Relaxed structures from a DFT study of these cases:
- tetrakis(dimethylamido)hafnium adsorbed on a full inhibitor layer of ethanol (bound by EtOH → C2H5O* + ½ H2; 5.7 per nm²) on bare Ru(0001)
- the reaction Hf(NMe2)4 → C8H23HfN4* + H* (by C-H scission; Hf(NMe2)4 = tetrakis(dimethylamido)hafnium) at a full inhibitor layer of ethanol (bound by EtOH → C2H5O* + ½ H2; 5.7 per nm²) on bare Ru(0001)
- the reaction [C2H5O]* + Hf(NMe2)4 → NMe2* + [C2H5O]Hf(NMe2)3 (Hf(NMe2)4 = tetrakis(dimethylamido)hafnium) at a full inhibitor layer of ethanol (bound by EtOH → C2H5O* + ½ H2; 5.7 per nm²) on bare Ru(0001)
- the reaction Hf(NMe2)4 → Hf(NMe2)3* + NMe2* (Hf(NMe2)4 = tetrakis(dimethylamido)hafnium) at a full inhibitor layer of ethanol (bound by EtOH → C2H5O* + ½ H2; 5.7 per nm²) on bare Ru(0001)
- tetrakis(dimethylamido)hafnium adsorbed on a full inhibitor layer of ethanol (bound by EtOH → C2H5O* + ½ H2; 5.7 per nm²), less one molecule per cell, on bare Ru(0001)
- the reaction Hf(NMe2)4 → C8H23HfN4* + H* (by C-H scission; Hf(NMe2)4 = tetrakis(dimethylamido)hafnium) at a full inhibitor layer of ethanol (bound by EtOH → C2H5O* + ½ H2; 5.7 per nm²), less one molecule per cell, on bare Ru(0001)
- the reaction Hf(NMe2)4 → Hf(NMe2)3* + NMe2* (Hf(NMe2)4 = tetrakis(dimethylamido)hafnium) at a full inhibitor layer of ethanol (bound by EtOH → C2H5O* + ½ H2; 5.7 per nm²), less one molecule per cell, on bare Ru(0001)
- the reaction [C2H5O]* + Hf(NMe2)4 → NMe2* + [C2H5O]Hf(NMe2)3 (Hf(NMe2)4 = tetrakis(dimethylamido)hafnium) at a full inhibitor layer of ethanol (bound by EtOH → C2H5O* + ½ H2; 5.7 per nm²), less one molecule per cell, on bare Ru(0001)

They can include metastable forms and reference structures, such as a clean host or a free molecule. Learned potentials proposed many of the starting structures, and made any amorphous part.

A slab (C24H64HfN4O8Ru100), relaxed in r2SCAN+rVV10 with the first 50 atoms held:
201
Lattice="13.485 0 0 -6.7425 11.6784 0 0 0 30" pbc="T T F"
Ru 0 1.557 6
Ru 2.697 1.557 6
Ru 5.394 1.557 6
Ru 8.091 1.557 6
Ru 10.788 1.557 6
Ru -1.349 3.893 6
Ru 1.348 3.893 6
Ru 4.045 3.893 6
Ru 6.742 3.893 6
Ru 9.439 3.893 6
Ru -2.697 6.229 6
Ru 0 6.229 6
Ru 2.697 6.229 6
Ru 5.394 6.229 6
Ru 8.091 6.229 6
Ru -4.046 8.564 6
Ru -1.349 8.564 6
Ru 1.348 8.564 6
Ru 4.045 8.564 6
Ru 6.742 8.564 6
Ru -5.394 10.9 6
Ru -2.697 10.9 6
Ru 0 10.9 6
Ru 2.697 10.9 6
Ru 5.394 10.9 6
Ru 1.348 0.779 8.126
Ru 4.045 0.779 8.126
Ru 6.742 0.779 8.126
Ru 9.439 0.779 8.126
Ru 12.136 0.779 8.126
Ru 0 3.114 8.126
Ru 2.697 3.114 8.126
Ru 5.394 3.114 8.126
Ru 8.091 3.114 8.126
Ru 10.788 3.114 8.126
Ru -1.349 5.45 8.126
Ru 1.348 5.45 8.126
Ru 4.045 5.45 8.126
Ru 6.742 5.45 8.126
Ru 9.439 5.45 8.126
Ru -2.697 7.786 8.126
Ru 0 7.786 8.126
Ru 2.697 7.786 8.126
Ru 5.394 7.786 8.126
Ru 8.091 7.786 8.126
Ru -4.046 10.121 8.126
Ru -1.349 10.121 8.126
Ru 1.348 10.121 8.126
Ru 4.045 10.121 8.126
Ru 6.742 10.121 8.126
Ru 5.398 1.548 10.241
Ru 0.022 1.563 10.241
Ru 2.687 1.561 10.242
Ru 8.088 1.559 10.25
Ru -1.357 3.901 10.239
Ru 4.047 3.901 10.23
Ru 0.001 6.234 10.227
Ru 8.091 6.24 10.242
Ru -4.048 8.562 10.218
Ru -5.393 10.909 10.243
Ru 2.705 10.892 10.228
Ru 10.767 1.565 10.25
Ru 1.35 3.89 10.261
Ru 6.739 3.899 10.27
Ru 9.434 3.902 10.252
Ru -2.692 6.215 10.271
Ru 2.706 6.207 10.251
Ru 5.382 6.215 10.288
Ru -1.338 8.567 10.258
Ru 1.343 8.569 10.265
Ru 4.062 8.566 10.265
Ru 6.745 8.563 10.272
Ru -2.693 10.908 10.263
Ru -0.013 10.892 10.263
Ru 5.395 10.882 10.272
Ru 12.125 0.801 12.244
Ru 1.329 0.716 12.33
Ru 9.423 0.737 12.285
Ru 4.046 0.793 12.304
Ru 6.741 0.788 12.326
Ru 8.097 3.041 12.314
Ru -0.052 3.102 12.307
Ru 2.701 3.086 12.306
Ru 5.315 3.095 12.311
Ru 10.84 3.117 12.298
Ru 1.318 5.42 12.272
Ru 9.387 5.426 12.32
Ru -1.311 5.499 12.312
Ru 2.708 7.741 12.304
Ru -2.728 7.811 12.286
Ru -0.017 7.773 12.321
Ru 5.426 7.802 12.313
Ru 8.13 7.825 12.3
Ru -4.022 10.095 12.27
Ru -1.305 10.143 12.298
Ru 1.364 10.107 12.312
Ru 4.017 10.108 12.316
Ru 6.754 10.171 12.329
Ru 6.824 5.449 12.354
Ru 3.999 5.504 12.428
H 5.394 4.721 13.326
O 3.99 2.352 13.873
O -1.363 2.639 13.928
O -4.005 8.64 13.864
O 2.657 10.654 13.89
O 7.771 1.71 13.962
O 8.128 5.068 14.006
O -0.28 6.432 13.97
H 2.629 7.377 14.129
O -6.019 11.254 14.051
H 5.862 7.336 14.223
C 3.3 6.405 14.292
H 2.537 5.696 14.65
H 12.322 0.022 14.794
H 4.734 8.671 14.752
H 6.46 2.917 14.988
H -1.746 4.367 14.955
H 7.969 6.88 14.979
H -1.889 7.235 14.959
C 13.379 0.093 15.087
C 5.168 7.703 15.051
H 0.007 8.803 15.149
H -3.375 10.97 15.074
H 0.114 1.153 15.219
C 7.251 2.184 15.194
C 3.805 2.669 15.244
H 1.67 2.781 15.152
C -1.377 3.357 15.156
C 7.987 5.806 15.205
C -0.881 6.867 15.186
H -2.021 9.843 15.198
C 2.394 10.213 15.216
C -3.962 8.913 15.263
H 2.601 9.138 15.286
H 3.942 3.755 15.352
N 4.193 6.707 15.362
H 1.326 10.353 15.397
H 6.013 0.448 15.478
H 2.305 1.176 15.537
H -0.345 3.445 15.515
H 7.013 5.549 15.646
H -4.981 9.152 15.578
C -3.027 10.059 15.568
C 2.44 2.243 15.714
H 8.055 2.721 15.713
H 10.071 5.722 15.707
H 4.578 2.161 15.824
H 10.237 2.524 15.762
H -3.645 8.004 15.784
C -0.068 7.957 15.838
H -0.982 6.004 15.854
H 5.86 7.878 15.885
C 6.738 1.042 16.044
H 9.816 0.378 16.059
H 0.947 7.62 16.066
H 4.262 10.746 16.145
C 11.237 2.668 16.177
C 9.108 5.492 16.168
C 3.203 10.987 16.222
H 1.115 5.397 16.339
H 6.605 9.978 16.291
H 7.555 0.391 16.352
H 9.106 4.437 16.438
C 6.874 11.031 16.386
H 11.642 1.694 16.452
H -2.972 10.232 16.648
H -5.561 11.097 16.68
H 2.326 2.45 16.781
H 5.602 3.937 16.818
H -0.543 8.292 16.765
H 6.258 1.421 16.95
H 11.156 3.278 17.081
H 9.002 6.083 17.083
H 2.865 10.742 17.232
H 6.269 11.466 17.187
H 0.731 3.986 17.322
C 1.102 5.019 17.364
Hf 3.955 6.267 17.401
H 7.146 4.135 17.644
C 6.056 4.171 17.785
H 0.362 5.605 17.934
N 2.418 5.073 17.961
H 5.673 8.577 18.122
N 5.615 5.464 18.268
H 4.532 9.901 18.384
H 5.789 3.363 18.486
N 3.695 7.951 18.497
C 4.79 8.881 18.693
H 2.155 9.315 18.997
H 2.199 3.279 19.065
H 1.725 7.601 19.128
C 2.459 4.338 19.213
C 2.533 8.321 19.278
H 7.355 5.898 19.388
C 6.265 5.805 19.513
H 3.456 4.384 19.657
H 5.089 8.925 19.752
H 1.744 4.748 19.942
H 5.886 6.748 19.906
H 6.097 5.031 20.278
H 2.765 8.355 20.353

A slab (C16H40O8Ru100), relaxed in r2SCAN+rVV10 with the first 50 atoms held:
164
Lattice="13.485 0 0 -6.7425 11.6784 0 0 0 25" pbc="T T F"
Ru 0 1.557 6
Ru 2.697 1.557 6
Ru 5.394 1.557 6
Ru 8.091 1.557 6
Ru 10.788 1.557 6
Ru -1.349 3.893 6
Ru 1.348 3.893 6
Ru 4.045 3.893 6
Ru 6.742 3.893 6
Ru 9.439 3.893 6
Ru -2.697 6.229 6
Ru 0 6.229 6
Ru 2.697 6.229 6
Ru 5.394 6.229 6
Ru 8.091 6.229 6
Ru -4.046 8.564 6
Ru -1.349 8.564 6
Ru 1.348 8.564 6
Ru 4.045 8.564 6
Ru 6.742 8.564 6
Ru -5.394 10.9 6
Ru -2.697 10.9 6
Ru 0 10.9 6
Ru 2.697 10.9 6
Ru 5.394 10.9 6
Ru 1.348 0.779 8.126
Ru 4.045 0.779 8.126
Ru 6.742 0.779 8.126
Ru 9.439 0.779 8.126
Ru 12.136 0.779 8.126
Ru 0 3.114 8.126
Ru 2.697 3.114 8.126
Ru 5.394 3.114 8.126
Ru 8.091 3.114 8.126
Ru 10.788 3.114 8.126
Ru -1.349 5.45 8.126
Ru 1.348 5.45 8.126
Ru 4.045 5.45 8.126
Ru 6.742 5.45 8.126
Ru 9.439 5.45 8.126
Ru -2.697 7.786 8.126
Ru 0 7.786 8.126
Ru 2.697 7.786 8.126
Ru 5.394 7.786 8.126
Ru 8.091 7.786 8.126
Ru -4.046 10.121 8.126
Ru -1.349 10.121 8.126
Ru 1.348 10.121 8.126
Ru 4.045 10.121 8.126
Ru 6.742 10.121 8.126
Ru 5.4 1.545 10.245
Ru 0.019 1.554 10.243
Ru 2.686 1.559 10.249
Ru 8.081 1.568 10.243
Ru 10.776 1.554 10.247
Ru -1.353 3.906 10.243
Ru 4.044 3.902 10.242
Ru 0.012 6.229 10.223
Ru 8.089 6.24 10.247
Ru -4.044 8.563 10.218
Ru -5.387 10.901 10.243
Ru 2.707 10.895 10.244
Ru 1.354 3.895 10.29
Ru 6.747 3.898 10.271
Ru 9.43 3.897 10.258
Ru -2.692 6.212 10.268
Ru 2.7 6.21 10.267
Ru 5.382 6.229 10.259
Ru -1.333 8.561 10.266
Ru 1.335 8.566 10.258
Ru 4.065 8.572 10.26
Ru 6.734 8.551 10.268
Ru -2.697 10.901 10.271
Ru -0.009 10.891 10.256
Ru 5.396 10.882 10.277
Ru 1.329 0.7 12.329
Ru 4.051 0.8 12.311
Ru 6.74 0.764 12.302
Ru 9.408 0.795 12.269
Ru 12.117 0.813 12.271
Ru -0.035 3.081 12.301
Ru 2.732 3.1 12.317
Ru 5.322 3.108 12.296
Ru 10.859 3.103 12.298
Ru 9.402 5.416 12.306
Ru -1.316 5.477 12.309
Ru 1.349 5.454 12.329
Ru 4.048 5.477 12.309
Ru 6.758 5.47 12.319
Ru -2.721 7.794 12.286
Ru -0.011 7.775 12.329
Ru 2.741 7.756 12.278
Ru 5.406 7.752 12.309
Ru 8.117 7.804 12.313
Ru -4.021 10.09 12.291
Ru -1.293 10.137 12.298
Ru 1.401 10.097 12.328
Ru 3.998 10.11 12.34
Ru 6.752 10.141 12.321
Ru 8.083 3.104 12.385
O 7.879 1.58 13.879
O 4.042 2.357 13.888
O 12.105 2.384 13.899
O 8.058 4.87 13.902
O 0.013 6.133 13.864
O -3.94 8.537 13.857
O 2.691 10.215 14.036
O -5.92 11.116 14.016
H 2.546 8.174 14.465
H 5.698 11.283 14.866
C 2.652 9.163 14.976
H -1.68 9.462 15.014
H 9.902 1.741 15.119
H 6.461 2.431 15.083
C 6.75 11.403 15.146
C 7.358 1.813 15.188
H 1.719 2.672 15.172
H -0.029 4.639 15.245
C 7.956 5.349 15.237
C -0.011 5.732 15.235
H 7.759 6.429 15.194
C -3.612 8.543 15.247
H 4.769 8.991 15.197
C 3.856 2.515 15.291
C 11.837 2.622 15.28
H -3.01 10.609 15.27
H -0.417 11.613 15.298
H 0.163 0.767 15.431
H 2.325 1.028 15.419
H -1.963 3.663 15.385
H 4.028 3.572 15.534
H 10.08 5.456 15.451
H 2.109 5.951 15.48
H -3.202 7.56 15.497
H 1.74 9.284 15.576
C -2.615 9.632 15.564
C 2.472 2.074 15.696
H 7.085 4.87 15.704
H -0.947 6.101 15.674
H 11.095 0.659 15.817
C 10.761 1.694 15.79
H 4.61 1.91 15.808
H 8.094 2.392 15.753
H -0.714 2.496 15.842
H -4.539 8.684 15.807
C 3.891 9.133 15.835
C 7.068 0.498 15.871
H 1.237 11.579 15.926
C 9.223 5.063 16.007
C 1.189 6.236 16
H 6.94 9.447 16.021
H 9.371 3.991 16.137
H 1.162 7.319 16.104
C 7.091 10.492 16.303
H 4.002 10.07 16.386
H 3.845 8.308 16.551
H -2.39 9.645 16.634
H -5.355 10.629 16.612
H 10.448 1.986 16.796
H 2.334 2.182 16.776
H 6.688 0.666 16.882
H 9.192 5.534 16.993
H 1.198 5.793 16.999
H 6.446 10.712 17.157

A slab (C24H64HfN4O8Ru100), relaxed in r2SCAN+rVV10 with the first 50 atoms held:
201
Lattice="13.485 0 0 -6.7425 11.6784 0 0 0 30" pbc="T T F"
Ru 0 1.557 6
Ru 2.697 1.557 6
Ru 5.394 1.557 6
Ru 8.091 1.557 6
Ru 10.788 1.557 6
Ru -1.349 3.893 6
Ru 1.348 3.893 6
Ru 4.045 3.893 6
Ru 6.742 3.893 6
Ru 9.439 3.893 6
Ru -2.697 6.229 6
Ru 0 6.229 6
Ru 2.697 6.229 6
Ru 5.394 6.229 6
Ru 8.091 6.229 6
Ru -4.046 8.564 6
Ru -1.349 8.564 6
Ru 1.348 8.564 6
Ru 4.045 8.564 6
Ru 6.742 8.564 6
Ru -5.394 10.9 6
Ru -2.697 10.9 6
Ru 0 10.9 6
Ru 2.697 10.9 6
Ru 5.394 10.9 6
Ru 1.348 0.779 8.126
Ru 4.045 0.779 8.126
Ru 6.742 0.779 8.126
Ru 9.439 0.779 8.126
Ru 12.136 0.779 8.126
Ru 0 3.114 8.126
Ru 2.697 3.114 8.126
Ru 5.394 3.114 8.126
Ru 8.091 3.114 8.126
Ru 10.788 3.114 8.126
Ru -1.349 5.45 8.126
Ru 1.348 5.45 8.126
Ru 4.045 5.45 8.126
Ru 6.742 5.45 8.126
Ru 9.439 5.45 8.126
Ru -2.697 7.786 8.126
Ru 0 7.786 8.126
Ru 2.697 7.786 8.126
Ru 5.394 7.786 8.126
Ru 8.091 7.786 8.126
Ru -4.046 10.121 8.126
Ru -1.349 10.121 8.126
Ru 1.348 10.121 8.126
Ru 4.045 10.121 8.126
Ru 6.742 10.121 8.126
Ru -0.004 1.563 10.245
Ru 2.692 1.554 10.242
Ru 4.044 3.901 10.235
Ru 9.42 3.896 10.24
Ru 0.003 6.227 10.232
Ru -4.053 8.556 10.248
Ru 6.746 8.563 10.245
Ru -2.691 10.904 10.247
Ru 0 10.9 10.237
Ru 2.712 10.889 10.243
Ru 5.386 10.892 10.248
Ru 5.394 1.547 10.253
Ru 8.087 1.571 10.25
Ru 10.791 1.551 10.27
Ru -1.333 3.904 10.271
Ru 1.337 3.901 10.286
Ru 6.734 3.901 10.277
Ru -2.69 6.22 10.266
Ru 2.701 6.214 10.269
Ru 5.396 6.218 10.261
Ru 8.08 6.234 10.262
Ru -1.326 8.556 10.25
Ru 1.34 8.565 10.263
Ru 4.052 8.573 10.258
Ru -5.388 10.886 10.271
Ru 1.352 0.747 12.28
Ru 6.786 0.749 12.3
Ru 4.035 0.821 12.308
Ru 9.39 0.774 12.288
Ru 12.175 0.809 12.317
Ru 2.732 3.099 12.303
Ru 5.37 3.083 12.298
Ru 8.074 3.104 12.291
Ru 10.736 3.136 12.272
Ru 1.351 5.443 12.322
Ru 9.47 5.447 12.286
Ru 4.008 5.478 12.302
Ru -2.696 7.849 12.295
Ru 0.024 7.769 12.32
Ru 2.737 7.791 12.292
Ru 5.39 7.768 12.28
Ru 8.079 7.795 12.306
Ru -4.031 10.113 12.305
Ru -1.379 10.088 12.298
Ru 1.328 10.131 12.297
Ru 6.754 10.099 12.282
Ru -0.017 3.012 12.388
Ru -1.378 5.446 12.444
Ru 6.729 5.455 12.358
Ru 4.07 10.124 12.354
O 0.092 6.234 13.849
O 3.922 2.263 13.911
O 10.678 4.809 13.904
O -2.486 9.252 13.917
O 1.36 11.673 13.851
N -0.664 1.767 14.09
H 1.285 0.807 14.284
O 4.169 10.196 14.348
O 6.746 5.47 14.355
H 2.997 8.488 14.43
H 10.958 2.646 14.603
H 8.621 7.593 14.629
C 0.338 1.018 14.84
H 5.533 3.858 14.765
H 4.725 5.433 14.759
H 7.073 9.627 14.862
H -4.693 10.004 14.945
C 5.673 4.915 15.046
H 5.327 7.816 14.967
C 11.764 2.071 15.056
H 8.066 2.291 15.146
H 1.816 3.352 15.082
H -0.871 8.844 15.115
C 3.632 9.145 15.08
H 13.423 0.057 15.175
H 2.344 6.37 15.235
C -1.915 9.173 15.22
C 8.143 0.15 15.266
H 6.494 1.523 15.349
C 3.589 2.164 15.295
C -2.849 5.202 15.275
C 0.219 6.071 15.265
H -2.821 6.298 15.304
H -1.542 11.282 15.277
H 11.335 1.136 15.436
H 8.507 4.941 15.395
H 3.091 1.203 15.463
H 0.217 4.993 15.463
C 7.982 9.487 15.479
H 9.191 0.072 15.574
H 3.215 4.262 15.641
C 8.285 8.011 15.595
C 7.542 1.478 15.656
H 0.67 1.584 15.722
C 2.699 3.308 15.727
H -0.66 6.516 15.735
H 1.407 7.805 15.682
C 4.697 8.29 15.734
H 0.846 10.995 15.714
H -1.949 4.819 15.761
C 1.47 6.722 15.789
H -2.458 8.413 15.793
H 2.938 9.538 15.845
H 4.52 2.154 15.876
H -1.313 2.642 15.905
H 7.413 7.435 15.899
C -1.989 10.514 15.914
C 9.403 4.678 15.962
H 9.454 3.595 16.077
H -3.025 10.79 16.118
H 4.246 7.502 16.342
H -4.398 7.848 16.321
H 5.338 8.906 16.372
C 5.875 5.002 16.552
H 7.608 1.639 16.736
O -5.683 10.075 16.731
H 2.38 3.173 16.766
H 1.6 6.482 16.848
H 6.729 4.394 16.858
H 6.059 6.031 16.861
H -1.447 10.484 16.864
H 9.323 5.119 16.96
H 4.989 4.638 17.08
H 4.193 11.109 17.062
H 12.315 0.453 17.475
C 4.765 11.522 17.906
H 3.083 1.347 18.232
H 10.853 0.535 18.459
H 6.795 7.646 18.457
H 3.67 9.168 18.567
Hf 7.323 10.372 18.582
H -3.474 11.301 18.579
N 5.309 10.487 18.763
H 8.342 6.907 18.884
C 2.852 0.56 18.968
H 0.977 2.488 19.017
N 1.43 0.429 19.209
C 7.525 7.536 19.27
C 4.284 9.654 19.343
C 0.842 1.647 19.716
N 7.99 8.835 19.718
H 3.402 0.8 19.89
H -0.229 1.513 19.879
H 4.732 8.875 19.962
H 3.6 10.237 19.977
H 7.025 6.98 20.076
H -3.65 8.172 20.516
H 1.294 1.948 20.673
C -4.544 8.747 20.801
H -4.222 9.745 21.103
H 8.506 8.253 21.682

A slab (C24H64HfN4O8Ru100), relaxed in r2SCAN+rVV10 with the first 50 atoms held:
201
Lattice="13.485 0 0 -6.7425 11.6784 0 0 0 30" pbc="T T F"
Ru 0 1.557 6
Ru 2.697 1.557 6
Ru 5.394 1.557 6
Ru 8.091 1.557 6
Ru 10.788 1.557 6
Ru -1.349 3.893 6
Ru 1.348 3.893 6
Ru 4.045 3.893 6
Ru 6.742 3.893 6
Ru 9.439 3.893 6
Ru -2.697 6.229 6
Ru 0 6.229 6
Ru 2.697 6.229 6
Ru 5.394 6.229 6
Ru 8.091 6.229 6
Ru -4.046 8.564 6
Ru -1.349 8.564 6
Ru 1.348 8.564 6
Ru 4.045 8.564 6
Ru 6.742 8.564 6
Ru -5.394 10.9 6
Ru -2.697 10.9 6
Ru 0 10.9 6
Ru 2.697 10.9 6
Ru 5.394 10.9 6
Ru 1.348 0.779 8.126
Ru 4.045 0.779 8.126
Ru 6.742 0.779 8.126
Ru 9.439 0.779 8.126
Ru 12.136 0.779 8.126
Ru 0 3.114 8.126
Ru 2.697 3.114 8.126
Ru 5.394 3.114 8.126
Ru 8.091 3.114 8.126
Ru 10.788 3.114 8.126
Ru -1.349 5.45 8.126
Ru 1.348 5.45 8.126
Ru 4.045 5.45 8.126
Ru 6.742 5.45 8.126
Ru 9.439 5.45 8.126
Ru -2.697 7.786 8.126
Ru 0 7.786 8.126
Ru 2.697 7.786 8.126
Ru 5.394 7.786 8.126
Ru 8.091 7.786 8.126
Ru -4.046 10.121 8.126
Ru -1.349 10.121 8.126
Ru 1.348 10.121 8.126
Ru 4.045 10.121 8.126
Ru 6.742 10.121 8.126
Ru -0.005 1.559 10.247
Ru 2.695 1.559 10.247
Ru 8.089 1.569 10.246
Ru 4.047 3.9 10.241
Ru 9.422 3.882 10.233
Ru -0.004 6.229 10.24
Ru 8.076 6.241 10.242
Ru 4.031 8.568 10.236
Ru 6.759 8.569 10.24
Ru -0.007 10.895 10.247
Ru 2.695 10.9 10.244
Ru 5.388 10.904 10.237
Ru 10.797 1.543 10.278
Ru 5.401 1.553 10.251
Ru -1.334 3.898 10.262
Ru 1.345 3.897 10.294
Ru 6.737 3.893 10.254
Ru -2.694 6.222 10.255
Ru 2.701 6.213 10.258
Ru 5.387 6.208 10.273
Ru -4.068 8.566 10.25
Ru -1.325 8.557 10.252
Ru 1.332 8.57 10.266
Ru -5.392 10.889 10.274
Ru -2.699 10.906 10.261
Ru 1.363 0.747 12.286
Ru 4.068 0.822 12.31
Ru 6.796 0.755 12.312
Ru 9.406 0.768 12.304
Ru 2.742 3.127 12.322
Ru 5.371 3.092 12.308
Ru 8.061 3.104 12.29
Ru 10.735 3.134 12.278
Ru 1.365 5.445 12.327
Ru 9.464 5.419 12.256
Ru 4.001 5.48 12.308
Ru 6.767 5.474 12.333
Ru 8.054 7.728 12.35
Ru -2.714 7.84 12.286
Ru 0.012 7.783 12.33
Ru 2.704 7.781 12.281
Ru 5.338 7.796 12.277
Ru -4.024 10.094 12.322
Ru -1.384 10.092 12.316
Ru 1.349 10.124 12.321
Ru 4.093 10.098 12.294
Ru 6.712 10.103 12.315
Ru 12.183 0.812 12.355
Ru -0.008 3.021 12.371
Ru -1.385 5.444 12.418
O 0.04 6.232 13.807
O 8.12 0.043 13.862
O 4.15 2.377 13.912
O 10.629 4.726 13.891
O -2.687 9.293 13.868
O 5.337 9.45 13.886
O 7.543 6.49 14.034
N -0.55 1.793 14.096
H 1.527 1.083 14.202
H 11.056 2.534 14.693
C 0.573 1.173 14.791
H 5.848 7.281 14.925
H 8.243 4.4 15.021
C 11.977 2.162 15.135
H 2.996 9.41 15.13
H 0.315 0.18 15.177
C 4.599 2.68 15.234
H 5.091 3.661 15.207
C 10.299 4.989 15.25
C 0.027 6.127 15.227
C 6.77 6.751 15.193
C 5.096 9.818 15.238
C 8.155 0.198 15.272
H -3.376 6.065 15.347
C -2.713 9.266 15.289
H 4.995 10.91 15.28
H 2.164 6.124 15.436
H -2.783 11.408 15.427
H 7.973 1.255 15.502
H 5.356 1.936 15.515
H -0.092 5.063 15.47
H 1.421 7.727 15.5
H -4.361 10.622 15.477
H -0.613 11.246 15.523
H 0.887 1.809 15.63
H 9.298 3.119 15.648
H 6.47 5.784 15.623
H -0.852 6.671 15.594
H -3.297 8.395 15.603
H -1.685 9.137 15.646
H 2.423 11.621 15.614
C 9.088 4.189 15.682
H 7.907 8.486 15.748
H 0.573 9.944 15.674
H 11.733 1.285 15.752
H -1.081 2.923 15.805
C 1.302 6.686 15.807
H 3.949 8.066 15.765
C 3.847 9.153 15.769
H 5.972 9.536 15.828
C -3.324 10.543 15.818
H 2.686 3.402 15.859
H -2.323 4.733 15.872
C 0.374 10.992 15.915
C 3.45 2.704 16.212
C 7.574 7.547 16.199
H 2.998 1.717 16.324
H 8.454 6.988 16.525
H 8.811 4.451 16.708
H 3.64 9.487 16.79
H 1.281 6.637 16.899
H -3.301 10.567 16.911
H 0.369 11.115 17.002
H 6.968 7.776 17.081
H -6.098 10.858 17.14
H 3.8 3.038 17.194
H 0.826 4.027 17.235
H 10.165 1.014 17.445
H -1.268 5.32 17.71
H 8.738 1.956 17.892
C 6.948 10.838 18.145
H 6.266 9.977 18.179
O 12.955 0.335 18.343
C 9.476 1.232 18.268
H 1.267 2.715 18.332
C 0.773 3.692 18.282
H 8.936 0.301 18.501
C -1.269 4.883 18.72
N -0.593 3.607 18.757
H 1.371 4.397 18.88
H -2.309 4.775 19.036
H -4.879 9.75 18.992
H -4.74 11.511 19.132
C -5.437 10.671 19.176
N 10.194 1.743 19.417
Hf 12.229 1.797 19.391
H -0.783 5.616 19.385
H 8.59 2.844 20.245
H -5.856 10.627 20.184
C 9.307 2.054 20.516
H 8.717 1.176 20.822
N -0.681 1.705 21.331
H 9.876 2.397 21.382
H 5.158 11.481 21.384
H 0.288 3.536 21.598
C 12.454 0.489 22.038
C 0.051 2.632 22.161
H 6.6 11.631 22.403
H 0.994 2.197 22.526
H 11.812 0.694 22.908
H -0.531 2.926 23.048
